Relaxed point defects in Ba2Y2O5 (C2/m)

Each is one defect in a periodic cell, named by the atoms that it adds and removes. Nearby atoms may have rearranged, and its site needn't be the most stable one. Unless it was free, the lattice is the bulk crystal's, which may come from another functional.

One interstitial O atom (Ba16O41Y16), relaxed in r2SCAN with the lattice free:
73
Lattice="3.9488 8.5981 -5.9412 -3.9488 8.5979 5.941 20.2408 0.0002 -11.9266" pbc="T T T"
O 21.71 8.603 -16.253
Y 20.481 8.603 -14.397
O 19.817 6.456 -14.194
O 19.817 10.749 -14.194
Ba 15.755 8.603 -12.016
O 20.19 4.323 -11.932
O 20.19 12.882 -11.933
Ba 18.529 2.142 -11.796
Ba 18.549 6.445 -11.812
Ba 18.549 10.761 -11.813
Ba 18.529 15.063 -11.797
O 17.741 4.312 -10.286
O 17.755 8.603 -10.321
O 17.741 12.893 -10.286
O 14.471 4.304 -9.654
O 14.471 12.901 -9.655
O 14.508 8.603 -9.644
Y 13.819 6.458 -9.443
Y 13.819 10.747 -9.443
Y 16.509 4.317 -8.442
Y 10.359 6.451 -8.44
Y 16.566 8.603 -8.436
Y 10.359 10.754 -8.44
Y 16.51 12.889 -8.442
O 15.833 6.456 -8.218
O 9.7 8.603 -8.243
O 15.833 10.75 -8.218
O 12.59 2.162 -7.587
O 12.59 6.457 -7.594
O 12.59 10.749 -7.594
O 12.59 15.043 -7.587
Ba 11.794 4.316 -6.086
Ba 11.75 8.603 -6.093
Ba 11.794 12.889 -6.086
O 10.115 2.153 -5.966
O 10.101 6.461 -5.955
O 10.101 10.744 -5.955
O 10.115 15.052 -5.966
O 4.052 8.602 -5.933
Ba 8.443 4.315 -5.834
Ba 8.362 8.602 -5.848
Ba 8.443 12.89 -5.834
O 7.646 2.155 -4.337
O 7.625 6.451 -4.302
O 7.624 10.754 -4.302
O 7.646 15.05 -4.337
O 10.513 8.602 -3.711
O 4.307 6.429 -3.619
O 4.307 10.775 -3.619
Y 3.668 4.273 -3.464
Y 9.853 6.457 -3.511
Y 3.7 8.602 -3.473
Y 9.853 10.748 -3.511
Y 3.669 12.932 -3.464
Y 6.408 6.45 -2.435
Y 6.408 10.755 -2.435
O 5.743 4.299 -2.263
O 5.738 8.602 -2.271
O 5.743 12.906 -2.263
O 2.557 0.742 -1.798
O 2.557 16.463 -1.799
O 2.457 4.29 -1.621
O 2.466 8.602 -1.642
O 2.457 12.915 -1.621
Ba 1.7 6.442 -0.168
Ba 1.7 10.763 -0.169
Ba 1.604 2.295 0.011
O 0.016 8.602 -0.009
Ba 1.604 14.909 0.011
Ba 4.482 8.602 0.111
O 0.485 6.434 2.173
O 0.485 10.771 2.173
Y -0.173 8.603 2.326
